Relaxed structures from a DFT study of Zr at the Σ3 (112)[1-10] symmetric tilt grain boundary in fcc Cu

They can include metastable forms and reference structures, such as a clean host or a free molecule. Learned potentials proposed many of the starting structures, and made any amorphous part.

A periodic cell (Cu231Zr), relaxed in r2SCAN with the first 20 atoms held:
232
Lattice="5.0567 6.1932 0 -5.0567 6.1932 0 0 0 42.5377" pbc="T T T"
Cu 0 0.061 0.922
Cu -1.264 4.151 0.874
Cu 1.264 4.15 0.874
Cu -2.528 6.254 0.922
Cu 0 6.254 0.922
Cu 2.528 6.254 0.922
Cu -1.264 10.344 0.874
Cu 1.264 10.344 0.874
Cu -2.529 3.63 40.982
Cu 0 3.63 40.982
Cu 2.529 3.63 40.982
Cu 0 9.823 40.982
Cu -3.793 5.758 41.424
Cu -1.264 5.758 41.424
Cu 1.264 5.758 41.424
Cu 3.793 5.758 41.424
Cu -1.264 1.926 42.401
Cu 1.264 1.926 42.401
Cu -1.264 8.119 42.401
Cu 1.264 8.119 42.401
Cu 0.001 2.339 2.016
Cu -2.527 8.533 2.016
Cu 0.002 8.533 2.016
Cu 2.53 8.533 2.017
Cu -3.791 6.613 2.961
Cu -1.262 6.613 2.961
Cu 1.265 6.613 2.961
Cu 3.794 6.613 2.961
Cu -2.526 4.531 3.194
Cu 0.003 4.53 3.196
Cu 2.531 4.531 3.196
Cu 0.003 10.724 3.196
Cu -1.262 2.597 4.189
Cu 1.267 2.597 4.189
Cu -1.262 8.79 4.189
Cu 1.266 8.79 4.19
Cu 0.002 0.575 5.024
Cu -2.527 6.768 5.024
Cu 0.002 6.768 5.025
Cu 2.53 6.768 5.023
Cu -3.792 4.704 5.507
Cu -1.263 4.704 5.506
Cu 1.265 4.705 5.508
Cu 3.794 4.704 5.508
Cu 0.001 2.689 6.369
Cu -2.528 8.882 6.368
Cu 0.001 8.882 6.369
Cu 2.529 8.882 6.369
Cu -3.793 6.821 7.137
Cu -1.265 6.822 7.137
Cu 1.265 6.821 7.136
Cu 3.791 6.821 7.136
Cu -2.53 4.765 7.755
Cu -0.003 4.766 7.755
Cu 2.526 4.765 7.757
Cu -0.002 10.959 7.756
Cu -1.266 2.723 8.547
Cu 1.262 2.723 8.547
Cu -1.267 8.917 8.547
Cu 1.262 8.916 8.547
Cu -0.005 0.662 9.285
Cu -2.532 6.856 9.288
Cu -0.002 6.856 9.285
Cu 2.525 6.856 9.289
Cu -3.797 4.802 9.966
Cu -1.269 4.802 9.965
Cu 1.259 4.802 9.965
Cu 3.788 4.802 9.966
Cu -0.005 2.751 10.727
Cu -2.533 8.945 10.728
Cu -0.004 8.944 10.728
Cu 2.524 8.945 10.728
Cu -3.801 6.888 11.454
Cu -1.267 6.888 11.454
Cu 1.259 6.888 11.458
Cu 3.787 6.888 11.458
Cu -2.535 4.832 12.157
Cu -0.007 4.83 12.155
Cu 2.522 4.832 12.155
Cu -0.007 11.024 12.155
Cu -1.271 2.779 12.915
Cu 1.257 2.779 12.915
Cu -1.271 8.973 12.915
Cu 1.257 8.973 12.915
Cu -0.009 0.723 13.634
Cu -2.536 6.917 13.619
Cu -0.007 6.916 13.633
Cu 2.52 6.918 13.634
Cu -3.803 4.859 14.336
Cu -1.271 4.859 14.336
Cu 1.256 4.86 14.336
Cu 3.783 4.86 14.336
Cu -0.01 2.804 15.112
Cu -2.538 9.002 15.111
Cu -0.009 8.997 15.112
Cu 2.519 9 15.112
Cu -3.794 6.948 15.794
Cu -1.283 6.949 15.794
Cu 1.256 6.949 15.81
Cu 3.78 6.949 15.81
Cu -2.539 4.885 16.503
Cu -0.011 4.884 16.504
Cu 2.517 4.89 16.508
Cu -0.011 11.077 16.504
Cu -1.281 2.835 17.335
Cu 1.255 2.841 17.327
Cu -1.278 9.034 17.326
Cu 1.258 9.028 17.335
Cu 0.01 0.786 17.939
Cu -0.034 6.98 17.939
Cu -2.54 6.989 17.971
Cu 2.516 6.984 17.984
Cu -3.799 4.917 18.661
Cu -1.281 4.917 18.661
Cu 1.25 4.912 18.664
Cu 3.782 4.912 18.664
Cu -0.014 2.891 19.577
Cu -2.542 9.102 19.624
Cu -0.013 9.086 19.577
Cu 2.515 9.071 19.666
Cu 1.181 6.935 20.065
Cu 3.851 6.935 20.065
Cu -3.779 6.974 20.116
Cu -1.302 6.974 20.117
Cu -3.783 4.686 21.047
Cu -1.304 4.688 21.046
Cu 1.207 4.577 21.056
Cu -1.236 10.771 21.056
Cu -1.134 2.495 21.889
Cu 1.103 8.686 21.889
Cu 1.3 2.379 22.036
Cu -1.331 8.573 22.036
Cu 0.064 0.281 22.245
Cu -0.092 6.476 22.246
Cu -2.543 6.44 22.284
Zr 2.516 6.556 22.309
Cu -2.544 4.068 23.257
Cu 2.512 4.097 23.332
Cu 0.013 4.198 23.261
Cu -0.044 10.391 23.261
Cu -0.044 1.94 24.282
Cu -3.804 6.003 24.345
Cu -1.284 6.003 24.345
Cu 0.012 8.133 24.282
Cu -2.544 8.08 24.421
Cu 1.202 6.001 24.457
Cu 3.823 6 24.459
Cu 2.513 8.113 24.569
Cu -1.262 3.792 25.479
Cu 1.241 3.757 25.493
Cu -1.273 9.949 25.493
Cu 1.23 9.984 25.478
Cu -2.544 5.748 26.396
Cu 2.513 5.743 26.438
Cu -0.049 5.739 26.453
Cu 0.018 11.932 26.454
Cu -1.262 1.634 26.777
Cu 1.253 1.636 26.751
Cu -1.283 7.829 26.752
Cu 1.233 7.827 26.777
Cu -2.543 3.624 27.675
Cu -0.011 3.621 27.689
Cu 2.514 3.626 27.692
Cu -0.018 9.814 27.689
Cu -3.79 5.694 28.513
Cu -1.294 5.693 28.512
Cu 1.246 5.692 28.506
Cu 3.784 5.692 28.507
Cu -0.007 1.567 29.061
Cu -2.54 7.766 29.062
Cu -0.017 7.759 29.061
Cu 2.516 7.757 29.058
Cu -1.277 3.614 29.875
Cu 1.251 3.615 29.883
Cu -1.276 9.807 29.882
Cu 1.253 9.807 29.875
Cu -2.539 5.691 30.649
Cu -0.013 5.691 30.636
Cu 2.517 5.688 30.636
Cu -0.009 11.884 30.636
Cu -1.273 1.562 31.29
Cu 1.255 1.563 31.295
Cu -1.274 7.756 31.295
Cu 1.255 7.755 31.289
Cu -2.537 3.622 32.063
Cu -0.01 3.623 32.067
Cu 2.519 3.621 32.068
Cu -0.008 9.816 32.067
Cu -3.802 5.693 32.804
Cu -1.27 5.693 32.804
Cu 1.256 5.694 32.799
Cu 3.784 5.694 32.8
Cu -0.007 1.568 33.494
Cu -2.535 7.76 33.497
Cu -0.006 7.761 33.494
Cu 2.522 7.761 33.494
Cu -1.272 3.633 34.257
Cu 1.258 3.633 34.258
Cu -1.271 9.826 34.258
Cu 1.259 9.826 34.257
Cu -2.534 5.7 34.976
Cu -0.004 5.7 34.977
Cu 2.523 5.701 34.975
Cu -0.006 11.894 34.977
Cu -1.268 1.577 35.682
Cu 1.26 1.577 35.683
Cu -1.268 7.77 35.683
Cu 1.26 7.771 35.682
Cu -2.532 3.643 36.46
Cu -0.004 3.644 36.459
Cu 2.524 3.643 36.46
Cu -0.004 9.837 36.459
Cu -3.795 5.706 37.15
Cu -1.267 5.705 37.15
Cu 1.262 5.705 37.151
Cu 3.789 5.706 37.15
Cu -0.002 1.587 37.857
Cu -2.53 7.78 37.857
Cu -0.002 7.78 37.857
Cu 2.527 7.78 37.856
Cu -1.266 3.653 38.682
Cu 1.263 3.652 38.682
Cu -1.265 9.846 38.682
Cu 1.263 9.846 38.682
Cu -2.529 5.707 39.31
Cu -0.001 5.707 39.31
Cu 2.528 5.706 39.311
Cu 0 11.901 39.31
Cu -1.264 1.599 40.016
Cu 1.265 1.599 40.016
Cu -1.264 7.792 40.016
Cu 1.265 7.792 40.015

A slab (Cu231Zr), relaxed in r2SCAN with the first 20 atoms held:
232
Lattice="5.0567 6.1932 0 -5.0567 6.1932 0 0 0 54.39" pbc="T T F"
Cu -2.526 3.67 26.237
Cu 0.003 3.67 26.237
Cu 2.531 3.67 26.237
Cu 0.003 9.863 26.237
Cu -3.79 5.796 26.675
Cu -1.262 5.796 26.675
Cu 1.267 5.796 26.675
Cu 3.795 5.796 26.675
Cu -1.262 1.969 27.656
Cu 1.267 1.969 27.656
Cu -1.262 8.162 27.656
Cu 1.267 8.162 27.656
Cu 0.003 0.103 28.703
Cu -1.262 4.193 28.675
Cu 1.267 4.193 28.675
Cu -2.526 6.297 28.703
Cu 0.003 6.297 28.703
Cu 2.531 6.297 28.703
Cu -1.262 10.386 28.675
Cu 1.267 10.386 28.675
Cu -1.274 10.223 6.151
Cu 1.356 3.609 6.418
Cu -1.274 3.672 6.447
Cu 1.153 9.803 6.419
Cu -2.597 5.631 7.063
Cu 0.05 5.631 7.062
Cu 2.5 5.791 7.092
Cu 0.008 11.984 7.092
Zr -1.273 7.911 7.293
Cu -1.273 1.61 7.75
Cu 1.186 1.583 7.78
Cu 1.324 7.776 7.78
Cu -2.541 3.653 8.55
Cu -0.011 3.653 8.549
Cu 2.511 3.739 8.55
Cu -0.004 9.933 8.551
Cu -1.275 5.782 9.235
Cu -3.783 5.79 9.285
Cu 1.232 5.79 9.285
Cu 3.781 5.798 9.263
Cu -2.524 7.861 9.94
Cu -0.025 7.86 9.941
Cu -0.017 1.647 10.013
Cu 2.525 7.841 10.013
Cu -1.274 3.726 10.727
Cu 1.252 3.722 10.726
Cu -1.274 9.925 10.714
Cu 1.256 9.915 10.727
Cu -2.533 5.795 11.45
Cu -0.015 5.794 11.45
Cu 2.517 5.786 11.458
Cu -0.007 11.98 11.458
Cu -1.273 1.655 12.195
Cu 1.261 1.661 12.183
Cu -1.273 7.854 12.162
Cu 1.249 7.854 12.183
Cu -2.539 3.723 12.91
Cu -0.007 3.723 12.909
Cu 2.525 3.721 12.911
Cu -0.013 9.915 12.91
Cu -3.8 5.788 13.644
Cu -1.272 5.789 13.64
Cu 1.255 5.788 13.645
Cu 3.785 5.785 13.651
Cu -0.006 1.657 14.374
Cu -2.532 7.851 14.369
Cu -0.01 7.851 14.369
Cu 2.522 7.851 14.374
Cu -1.27 3.721 15.096
Cu 1.259 3.721 15.1
Cu -1.27 9.913 15.106
Cu 1.258 9.915 15.1
Cu -2.532 5.784 15.833
Cu -0.007 5.784 15.833
Cu 2.521 5.784 15.835
Cu -0.004 11.978 15.835
Cu -1.269 1.655 16.561
Cu 1.26 1.655 16.557
Cu -1.269 7.848 16.561
Cu 1.258 7.848 16.558
Cu -2.532 3.718 17.293
Cu -0.005 3.718 17.293
Cu 2.523 3.718 17.296
Cu -0.004 9.912 17.296
Cu -3.795 5.78 18.023
Cu -1.268 5.781 18.026
Cu 1.26 5.78 18.024
Cu 3.789 5.781 18.022
Cu -0.002 1.653 18.745
Cu -2.532 7.846 18.745
Cu -0.002 7.847 18.745
Cu 2.525 7.847 18.745
Cu -1.266 3.717 19.494
Cu 1.261 3.717 19.494
Cu -1.266 9.91 19.494
Cu 1.263 9.91 19.494
Cu -2.53 5.778 20.211
Cu -0.001 5.778 20.211
Cu 2.528 5.779 20.21
Cu -0.002 11.972 20.21
Cu -1.265 1.652 20.927
Cu 1.263 1.652 20.929
Cu -1.265 7.845 20.927
Cu 1.264 7.845 20.929
Cu -2.528 3.714 21.702
Cu 0 3.714 21.702
Cu 2.528 3.714 21.701
Cu 0 9.907 21.701
Cu -3.792 5.772 22.392
Cu -1.263 5.771 22.391
Cu 1.265 5.772 22.392
Cu 3.793 5.772 22.392
Cu 0.001 1.65 23.104
Cu -2.526 7.843 23.104
Cu 0.001 7.843 23.104
Cu 2.53 7.843 23.104
Cu -1.262 3.71 23.931
Cu 1.266 3.709 23.93
Cu -1.262 9.903 23.93
Cu 1.266 9.902 23.931
Cu -2.526 5.761 24.555
Cu 0.002 5.762 24.555
Cu 2.531 5.762 24.556
Cu 0.002 11.955 24.556
Cu -1.26 1.648 25.265
Cu 1.268 1.647 25.265
Cu -1.261 7.841 25.267
Cu 1.268 7.841 25.266
Cu 0.004 2.362 29.82
Cu -2.525 8.556 29.82
Cu 0.004 8.556 29.82
Cu 2.532 8.556 29.82
Cu -3.789 6.603 30.742
Cu -1.26 6.603 30.742
Cu 1.268 6.603 30.742
Cu 3.796 6.603 30.742
Cu -2.523 4.519 31.044
Cu 0.005 4.519 31.044
Cu 2.533 4.519 31.045
Cu 0.005 10.712 31.044
Cu -1.26 2.548 32.007
Cu 1.269 2.548 32.007
Cu -1.26 8.741 32.007
Cu 1.269 8.741 32.007
Cu 0.003 0.491 32.82
Cu -2.525 6.684 32.82
Cu 0.003 6.684 32.82
Cu 2.532 6.684 32.82
Cu -1.262 4.621 33.362
Cu 1.266 4.621 33.361
Cu -1.262 10.814 33.362
Cu 1.267 10.814 33.361
Cu 0.002 2.582 34.195
Cu -2.526 8.775 34.195
Cu 0.002 8.775 34.195
Cu 2.531 8.776 34.195
Cu -3.791 6.704 34.951
Cu -1.263 6.704 34.952
Cu 1.266 6.704 34.951
Cu 3.794 6.704 34.951
Cu -2.528 4.643 35.606
Cu 0 4.643 35.606
Cu 2.528 4.643 35.605
Cu 0 10.836 35.605
Cu -1.265 2.587 36.382
Cu 1.264 2.587 36.382
Cu -1.265 8.78 36.382
Cu 1.264 8.78 36.382
Cu -0.002 0.519 37.118
Cu -2.53 6.712 37.119
Cu -0.002 6.712 37.119
Cu 2.526 6.712 37.119
Cu -3.796 4.651 37.818
Cu -1.267 4.651 37.818
Cu 1.261 4.651 37.818
Cu 3.79 4.651 37.818
Cu -0.003 2.59 38.568
Cu -2.531 8.783 38.568
Cu -0.003 8.783 38.568
Cu 2.525 8.783 38.568
Cu -3.796 6.718 39.301
Cu -1.268 6.718 39.301
Cu 1.26 6.718 39.301
Cu 3.789 6.718 39.301
Cu -2.534 4.655 40.018
Cu -0.005 4.655 40.018
Cu 2.523 4.655 40.018
Cu -0.005 10.848 40.018
Cu -1.27 2.594 40.754
Cu 1.258 2.594 40.754
Cu -1.27 8.787 40.754
Cu 1.258 8.787 40.754
Cu -0.007 0.528 41.486
Cu -2.535 6.721 41.486
Cu -0.007 6.721 41.486
Cu 2.522 6.721 41.486
Cu -3.8 4.659 42.216
Cu -1.271 4.659 42.216
Cu 1.257 4.659 42.216
Cu 3.785 4.659 42.216
Cu -0.007 2.596 42.943
Cu -2.536 8.789 42.943
Cu -0.007 8.789 42.943
Cu 2.521 8.789 42.943
Cu -3.801 6.725 43.674
Cu -1.273 6.725 43.674
Cu 1.256 6.724 43.673
Cu 3.784 6.725 43.674
Cu -2.538 4.656 44.411
Cu -0.01 4.656 44.411
Cu 2.519 4.656 44.411
Cu -0.01 10.849 44.411
Cu -1.275 2.599 45.13
Cu 1.254 2.599 45.13
Cu -1.275 8.793 45.13
Cu 1.254 8.793 45.13
Cu -0.011 0.499 45.843
Cu -2.539 6.692 45.843
Cu -0.011 6.692 45.843
Cu 2.518 6.692 45.843
Cu -1.275 4.641 46.642
Cu 1.253 4.641 46.642
Cu 3.781 4.641 46.642
Cu 1.253 10.834 46.642
Cu -0.01 2.598 47.297
Cu -2.539 8.791 47.297
Cu -0.01 8.791 47.297
Cu 2.518 8.791 47.297
Cu -3.803 6.765 47.926
Cu -1.274 6.765 47.926
Cu 1.254 6.765 47.926
Cu 3.782 6.765 47.926

A slab (Cu231Zr), relaxed in r2SCAN with the first 20 atoms held:
232
Lattice="5.0567 6.1932 0 -5.0567 6.1932 0 0 0 54.39" pbc="T T F"
Cu -2.526 3.67 26.237
Cu 0.003 3.67 26.237
Cu 2.531 3.67 26.237
Cu 0.003 9.863 26.237
Cu -3.79 5.796 26.675
Cu -1.262 5.796 26.675
Cu 1.267 5.796 26.675
Cu 3.795 5.796 26.675
Cu -1.262 1.969 27.656
Cu 1.267 1.969 27.656
Cu -1.262 8.162 27.656
Cu 1.267 8.162 27.656
Cu 0.003 0.103 28.703
Cu -1.262 4.193 28.675
Cu 1.267 4.193 28.675
Cu -2.526 6.297 28.703
Cu 0.003 6.297 28.703
Cu 2.531 6.297 28.703
Cu -1.262 10.386 28.675
Cu 1.267 10.386 28.675
Cu -1.278 3.773 6.47
Cu 1.251 3.773 6.47
Cu -1.278 9.966 6.47
Cu 1.251 9.966 6.47
Cu -2.542 5.8 7.098
Cu -0.014 5.8 7.098
Cu 2.515 5.8 7.098
Cu -0.014 11.993 7.098
Cu -1.279 1.65 7.753
Cu 1.25 1.65 7.753
Cu -1.278 7.843 7.753
Cu 1.25 7.843 7.753
Cu -2.543 3.702 8.553
Cu -0.014 3.702 8.553
Cu 2.514 3.702 8.553
Cu -0.014 9.895 8.553
Cu -3.807 5.802 9.266
Cu -1.278 5.802 9.266
Cu 1.25 5.802 9.266
Cu 3.779 5.802 9.266
Cu -0.013 1.665 9.984
Cu -2.542 7.859 9.984
Cu -0.013 7.859 9.984
Cu 2.515 7.859 9.984
Cu -1.276 3.735 10.723
Cu 1.252 3.735 10.723
Cu -1.276 9.928 10.723
Cu 1.252 9.928 10.723
Cu -2.539 5.799 11.453
Cu -0.011 5.799 11.453
Cu 2.517 5.799 11.453
Cu -0.011 11.992 11.453
Cu -1.275 1.669 12.178
Cu 1.254 1.669 12.178
Cu -1.275 7.862 12.178
Cu 1.254 7.862 12.178
Cu -2.539 3.732 12.912
Cu -0.01 3.732 12.912
Cu 2.518 3.732 12.912
Cu -0.01 9.925 12.912
Cu -3.802 5.797 13.644
Cu -1.274 5.797 13.644
Cu 1.255 5.797 13.644
Cu 3.783 5.797 13.644
Cu -0.008 1.667 14.371
Cu -2.537 7.86 14.371
Cu -0.009 7.86 14.371
Cu 2.52 7.86 14.371
Cu -1.272 3.729 15.102
Cu 1.257 3.729 15.102
Cu -1.272 9.923 15.102
Cu 1.257 9.923 15.102
Cu -2.535 5.792 15.833
Cu -0.007 5.792 15.833
Cu 2.522 5.792 15.833
Cu -0.007 11.986 15.833
Cu -1.27 1.663 16.56
Cu 1.258 1.663 16.559
Cu -1.27 7.856 16.56
Cu 1.258 7.856 16.56
Cu -2.534 3.726 17.296
Cu -0.006 3.726 17.296
Cu 2.522 3.726 17.296
Cu -0.006 9.919 17.296
Cu -3.797 5.787 18.023
Cu -1.269 5.787 18.023
Cu 1.26 5.787 18.023
Cu 3.788 5.787 18.023
Cu -0.003 1.659 18.745
Cu -2.532 7.853 18.745
Cu -0.003 7.853 18.745
Cu 2.525 7.853 18.745
Cu -1.267 3.722 19.495
Cu 1.261 3.722 19.495
Cu -1.267 9.915 19.495
Cu 1.261 9.915 19.495
Cu -2.531 5.783 20.21
Cu -0.002 5.783 20.21
Cu 2.526 5.783 20.21
Cu -0.002 11.976 20.21
Cu -1.266 1.656 20.928
Cu 1.262 1.656 20.928
Cu -1.266 7.849 20.928
Cu 1.263 7.849 20.928
Cu -2.529 3.717 21.702
Cu -0.001 3.717 21.702
Cu 2.527 3.717 21.702
Cu -0.001 9.91 21.702
Cu -3.792 5.774 22.392
Cu -1.264 5.774 22.391
Cu 1.264 5.774 22.392
Cu 3.793 5.774 22.392
Cu 0.001 1.652 23.104
Cu -2.528 7.845 23.104
Cu 0.001 7.845 23.104
Cu 2.529 7.845 23.104
Cu -1.263 3.711 23.931
Cu 1.266 3.711 23.931
Cu -1.263 9.904 23.931
Cu 1.266 9.905 23.931
Cu -2.526 5.763 24.555
Cu 0.002 5.763 24.555
Cu 2.53 5.763 24.555
Cu 0.002 11.956 24.555
Cu -1.261 1.648 25.266
Cu 1.268 1.648 25.266
Cu -1.261 7.841 25.266
Cu 1.267 7.842 25.266
Cu 0.004 2.363 29.82
Cu -2.524 8.556 29.819
Cu 0.004 8.556 29.819
Cu 2.533 8.556 29.82
Cu -3.789 6.604 30.742
Cu -1.26 6.604 30.743
Cu 1.269 6.604 30.742
Cu 3.797 6.604 30.742
Cu -2.523 4.52 31.044
Cu 0.005 4.52 31.043
Cu 2.534 4.52 31.044
Cu 0.005 10.713 31.044
Cu -1.259 2.55 32.008
Cu 1.269 2.55 32.005
Cu -1.259 8.743 32.007
Cu 1.269 8.743 32.006
Cu 0.004 0.494 32.82
Cu -2.525 6.687 32.819
Cu 0.004 6.687 32.819
Cu 2.533 6.687 32.82
Cu -1.261 4.623 33.362
Cu 1.267 4.624 33.36
Cu -1.261 10.817 33.361
Cu 1.268 10.817 33.36
Cu 0.005 2.586 34.195
Cu -2.525 8.779 34.195
Cu 0.003 8.779 34.195
Cu 2.529 8.779 34.194
Cu -3.79 6.706 34.953
Cu -1.262 6.707 34.95
Cu 1.265 6.707 34.952
Cu 3.794 6.708 34.953
Cu -2.528 4.646 35.606
Cu 0.001 4.647 35.606
Cu 2.528 4.647 35.603
Cu 0.001 10.84 35.604
Cu -1.264 2.591 36.375
Cu 1.266 2.591 36.382
Cu -1.264 8.783 36.38
Cu 1.262 8.784 36.382
Cu -0.001 0.522 37.119
Cu -2.529 6.717 37.121
Cu -0.002 6.717 37.12
Cu 2.526 6.716 37.119
Cu -3.797 4.656 37.819
Cu -1.266 4.657 37.817
Cu 1.264 4.655 37.819
Cu 3.79 4.653 37.815
Cu -0.004 2.595 38.558
Cu -2.528 8.788 38.571
Cu -0.005 8.788 38.57
Cu 2.527 8.788 38.558
Cu -3.796 6.723 39.303
Cu -1.267 6.725 39.306
Cu 1.262 6.723 39.303
Cu 3.789 6.716 39.299
Cu -2.533 4.661 40.014
Cu -0.003 4.662 40.014
Cu 2.528 4.659 40.023
Cu -0.008 10.852 40.023
Cu -1.269 2.589 40.735
Cu 1.258 2.6 40.745
Cu 1.261 8.792 40.745
Cu -1.269 8.795 40.77
Cu -0.005 0.532 41.49
Cu -2.532 6.732 41.493
Cu -0.009 6.732 41.493
Cu 2.521 6.725 41.491
Cu -3.795 4.667 42.205
Cu -1.271 4.652 42.195
Cu 1.253 4.667 42.206
Cu 3.786 4.674 42.229
Cu -0.016 2.594 42.923
Cu 2.53 8.787 42.924
Cu -2.535 8.807 42.964
Cu -0.006 8.807 42.964
Cu -3.789 6.744 43.675
Cu -1.271 6.696 43.69
Cu 1.247 6.745 43.674
Cu 3.785 6.736 43.695
Cu -2.532 4.609 44.391
Cu -0.012 4.611 44.393
Cu 2.497 4.699 44.405
Cu 0.016 10.893 44.407
Cu 1.18 2.549 45.142
Cu -1.271 2.575 45.148
Cu 1.333 8.742 45.144
Zr -1.274 8.815 45.508
Cu -0.046 0.47 45.91
Cu -2.621 6.547 45.855
Cu 0.082 6.551 45.856
Cu 2.563 6.662 45.91
Cu -1.269 4.617 46.658
Cu 1.334 4.554 46.652
Cu 1.185 10.747 46.653
Cu 3.789 4.767 47.078
Cu 0.005 2.612 47.333
Cu 2.514 8.806 47.335
Cu -1.27 6.83 47.848
Cu -2.578 8.894 47.796
Cu 0.041 8.892 47.788
Cu -3.821 6.735 47.952
Cu 1.283 6.734 47.953
Cu 3.788 6.924 48.1
